Relaxed structures: P4mm BaTiO3(110) on P42/mnm SnO2(110)

3 cells of BaTiO3(110) on 3 of SnO2(110), with [1-11] along [1-10]; the film is strained by −1.8% and −3.4% in the plane and +2.1% along its normal. The learned potential PET-MAD placed the film on the substrate, for up to three pairs of terminations. DFT then relaxed up to 6 Å on each side of the interface, with the rest of the substrate held and the rest of the film rigid, and the same atoms of each slab alone.

The interface (21 Ba, 135 O, 36 Sn and 21 Ti atoms), relaxed in r2SCAN+rVV10:
213
Lattice="0 6.7203 0 -9.6145 0 0 0 0 53.76" pbc="T T F"
O -6.411 0 6.873
O -3.206 0 6.873
O -0.001 0 6.873
O -8.012 2.111 8.046
O -4.807 2.111 8.046
O -1.602 2.111 8.046
O -8.013 4.6 8.044
O -4.808 4.6 8.044
O -1.603 4.6 8.044
Sn -8.012 6.716 8.039
Sn -4.808 6.716 8.039
Sn -1.603 6.716 8.039
Sn -6.411 3.356 8.309
Sn -3.206 3.356 8.309
Sn -0.001 3.356 8.309
O -9.613 6.716 9.486
O -6.408 6.716 9.486
O -3.203 6.716 9.486
O -6.41 3.359 10.302
O -3.205 3.359 10.302
O -0.001 3.359 10.302
Sn -6.41 6.718 11.533
Sn -3.205 6.718 11.533
Sn 0 6.718 11.533
O -8.012 1.313 11.579
O -4.807 1.313 11.579
O -1.602 1.313 11.579
Sn -8.012 3.358 11.622
Sn -4.808 3.358 11.622
Sn -1.603 3.358 11.622
O -8.012 5.403 11.581
O -4.807 5.403 11.581
O -1.603 5.403 11.581
O -6.41 3.36 12.878
O -3.205 3.36 12.878
O 0 3.36 12.878
O -6.41 0 13.626
O -3.205 0 13.626
O 0 0 13.626
Sn -8.012 0 14.932
Sn -4.807 0 14.932
Sn -1.602 0 14.932
O -8.012 2.054 14.932
O -4.807 2.054 14.932
O -1.602 2.054 14.932
Sn -6.41 3.36 14.932
Sn -3.205 3.36 14.932
Sn 0 3.36 14.932
O -8.012 4.666 14.932
O -4.807 4.666 14.932
O -1.602 4.666 14.932
O -6.41 0 16.239
O -3.205 0 16.239
O 0 0 16.239
O -6.41 3.36 16.987
O -3.205 3.36 16.987
O 0 3.36 16.987
Sn -6.41 0 18.293
Sn -3.205 0 18.293
Sn 0 0 18.293
O -8.012 1.306 18.293
O -4.807 1.306 18.293
O -1.602 1.306 18.293
Sn -8.012 3.36 18.293
Sn -4.807 3.36 18.293
Sn -1.602 3.36 18.293
O -8.012 5.414 18.293
O -4.807 5.414 18.293
O -1.602 5.414 18.293
O -6.41 3.36 19.599
O -3.205 3.36 19.599
O 0 3.36 19.599
O -6.41 0 20.347
O -3.205 0 20.347
O 0 0 20.347
Sn -8.036 0.007 21.613
Sn -4.786 0.006 21.615
O -8.017 2.06 21.634
O -4.81 2.061 21.634
Sn -3.205 3.36 21.644
O -1.603 4.672 21.648
Sn -1.603 0.003 21.69
O -1.591 2.056 21.657
Sn -9.607 3.371 21.668
Sn -6.413 3.357 21.675
O -8.001 4.673 21.655
O -4.814 4.671 21.676
O -6.41 0.062 22.845
O -3.216 0.046 22.995
O -9.61 6.705 22.986
O -3.201 3.325 23.669
O -9.574 3.383 23.721
O -6.421 3.292 23.761
Sn -6.434 0.116 24.795
O -8.06 1.318 24.945
O -7.894 5.434 24.928
O -4.897 5.473 24.944
Sn -1.579 3.327 24.988
Sn -4.788 3.401 25.023
O -1.647 5.397 25.011
O -4.859 1.33 25.062
Sn -9.605 6.607 25.074
Sn -3.232 6.716 25.088
O -1.563 1.242 25.234
Sn -7.987 3.385 25.151
O -3.176 3.298 26.231
O -0.034 3.428 26.348
O -6.277 3.595 26.464
O -9.236 6.225 27.049
O -3.624 6.52 27.069
O -7.195 1.352 27.412
Ba -6.246 5.993 28.249
Ti -6.448 2.611 28.328
Ba -9.595 1.772 28.406
O -4.735 1.881 28.503
O -7.967 4.007 28.525
Ba -3.144 4.086 28.561
Ti -9.452 5.208 28.569
Ti -3.19 0.587 28.676
O -1.586 6.317 28.714
O -0.77 4.031 29.814
O -2.354 1.872 29.878
O -8.674 6.278 29.851
O -4.032 6.308 29.912
O -7.14 1.797 30.01
O -5.499 4.086 29.971
Ti -7.935 0.682 31.344
O -9.557 1.798 31.32
Ba -7.965 4.024 31.324
Ba -4.779 1.795 31.354
Ti -1.572 2.892 31.358
O -3.119 4.075 31.379
Ti -4.837 5.071 31.37
O -6.349 6.283 31.399
Ba -1.533 6.271 31.398
O -2.321 1.826 32.734
O -7.153 1.808 32.811
O -5.536 4.04 32.786
O -0.714 4.044 32.78
O -8.752 6.288 32.756
O -3.917 6.311 32.819
Ti -3.242 0.645 34.215
Ba -9.587 1.793 34.216
O -4.7 1.815 34.218
Ti -6.447 2.885 34.215
Ba -3.177 4.033 34.216
O -7.905 4.056 34.218
Ti -0.037 5.125 34.215
Ba -6.382 6.273 34.216
O -1.496 6.296 34.218
O -7.118 1.821 35.629
O -0.709 4.061 35.629
O -3.914 6.301 35.629
O -2.312 1.822 35.678
O -5.516 4.062 35.678
O -8.721 6.302 35.678
Ti -8.049 0.645 37.086
O -9.508 1.815 37.089
Ba -4.78 1.793 37.087
Ti -1.639 2.885 37.086
Ba -7.984 4.033 37.087
O -3.098 4.056 37.089
Ti -4.844 5.125 37.086
O -6.303 6.296 37.089
Ba -1.575 6.273 37.087
O -7.119 1.822 38.549
O -2.311 1.821 38.5
O -5.516 4.061 38.5
O -0.709 4.062 38.549
O -8.721 6.301 38.5
O -3.914 6.302 38.549
Ti -3.242 0.645 39.957
Ba -9.587 1.793 39.958
O -4.7 1.815 39.959
Ti -6.447 2.885 39.957
Ba -3.177 4.033 39.958
O -7.905 4.056 39.959
Ti -0.037 5.125 39.957
Ba -6.382 6.273 39.958
O -1.496 6.296 39.959
O -7.118 1.821 41.371
O -2.312 1.822 41.42
O -5.516 4.062 41.42
O -0.709 4.061 41.371
O -8.721 6.302 41.42
O -3.914 6.301 41.371
Ti -8.042 0.617 42.846
O -9.522 1.815 42.839
Ba -4.768 1.792 42.795
Ti -1.632 2.857 42.846
Ba -7.972 4.032 42.795
O -3.112 4.056 42.839
Ti -4.837 5.098 42.846
O -6.317 6.296 42.839
Ba -1.563 6.272 42.795
O -7.118 1.831 44.209
O -0.709 4.071 44.209
O -3.913 6.311 44.209
O -2.272 1.879 44.3
O -5.477 4.119 44.3
O -8.682 6.359 44.3
Ti -3.273 0.516 45.617
Ti -6.478 2.756 45.617
Ti -0.068 4.996 45.617
O -4.654 1.92 45.729
O -7.859 4.16 45.729
O -1.449 6.4 45.729
Ba -9.549 1.793 45.846
Ba -3.139 4.033 45.846
Ba -6.344 6.273 45.846
O -7.156 1.774 46.894
O -0.747 4.014 46.894
O -3.951 6.254 46.894

The strained slab of P4mm BaTiO3(110) alone (21 Ba, 63 O and 21 Ti atoms), relaxed in r2SCAN+rVV10:
105
Lattice="0 6.7203 0 -9.6145 0 0 0 0 33.6" pbc="T T F"
O -7.167 1.794 7.002
O -0.757 4.034 7.001
O -3.962 6.274 7.002
Ba -9.552 1.82 8.059
Ba -3.142 4.06 8.059
Ba -6.347 6.3 8.059
O -4.664 1.946 8.168
O -7.869 4.186 8.168
O -1.459 6.427 8.168
Ti -3.272 0.54 8.265
Ti -6.477 2.78 8.265
Ti -0.068 5.02 8.265
O -2.279 1.908 9.586
O -5.484 4.148 9.586
O -8.689 6.389 9.586
O -7.121 1.862 9.682
O -0.711 4.102 9.682
O -3.916 6.342 9.682
Ti -8.034 0.636 11.046
O -9.53 1.847 11.049
Ti -1.624 2.877 11.046
O -3.12 4.088 11.049
Ti -4.829 5.117 11.046
O -6.325 6.328 11.049
Ba -4.766 1.819 11.079
Ba -7.97 4.059 11.079
Ba -1.561 6.299 11.079
O -7.128 1.846 12.527
O -2.327 1.839 12.454
O -5.532 4.079 12.454
O -0.718 4.086 12.527
O -8.737 6.319 12.454
O -3.923 6.327 12.527
Ti -3.246 0.666 13.926
Ba -9.591 1.813 13.927
O -4.705 1.836 13.929
Ti -6.451 2.906 13.926
O -7.91 4.076 13.929
Ba -3.182 4.053 13.927
Ti -0.041 5.146 13.926
Ba -6.386 6.293 13.927
O -1.5 6.316 13.929
O -7.123 1.842 15.34
O -0.713 4.082 15.34
O -3.918 6.322 15.34
O -2.316 1.843 15.389
O -5.521 4.083 15.389
O -8.726 6.323 15.389
Ti -8.053 0.666 16.797
O -9.512 1.836 16.799
Ba -4.784 1.813 16.798
Ti -1.644 2.906 16.797
Ba -7.989 4.053 16.798
O -3.103 4.076 16.799
Ti -4.849 5.146 16.797
O -6.307 6.316 16.799
Ba -1.579 6.293 16.798
O -2.316 1.842 18.211
O -5.521 4.082 18.211
O -8.725 6.322 18.211
O -7.123 1.843 18.26
O -0.714 4.083 18.26
O -3.919 6.323 18.26
Ti -3.246 0.666 19.668
Ba -9.591 1.813 19.669
O -4.705 1.836 19.67
Ti -6.451 2.906 19.668
O -7.91 4.076 19.67
Ba -3.182 4.053 19.669
Ti -0.041 5.146 19.668
Ba -6.386 6.293 19.669
O -1.5 6.316 19.67
O -7.123 1.842 21.082
O -2.316 1.843 21.131
O -5.521 4.083 21.131
O -0.713 4.082 21.082
O -8.726 6.323 21.131
O -3.918 6.322 21.082
O -9.526 1.836 22.55
Ba -4.772 1.813 22.506
Ba -7.977 4.053 22.506
O -3.116 4.076 22.55
O -6.321 6.316 22.55
Ba -1.567 6.293 22.506
Ti -8.047 0.638 22.556
Ti -1.637 2.878 22.556
Ti -4.842 5.118 22.556
O -7.123 1.852 23.92
O -0.713 4.092 23.92
O -3.918 6.332 23.92
O -2.277 1.9 24.011
O -5.482 4.14 24.011
O -8.687 6.38 24.011
Ti -3.278 0.537 25.328
Ti -6.482 2.777 25.328
Ti -0.073 5.017 25.328
O -4.659 1.941 25.44
O -7.864 4.181 25.44
O -1.454 6.421 25.44
Ba -9.553 1.814 25.557
Ba -3.144 4.054 25.557
Ba -6.349 6.294 25.557
O -7.161 1.794 26.605
O -0.751 4.035 26.605
O -3.956 6.275 26.605
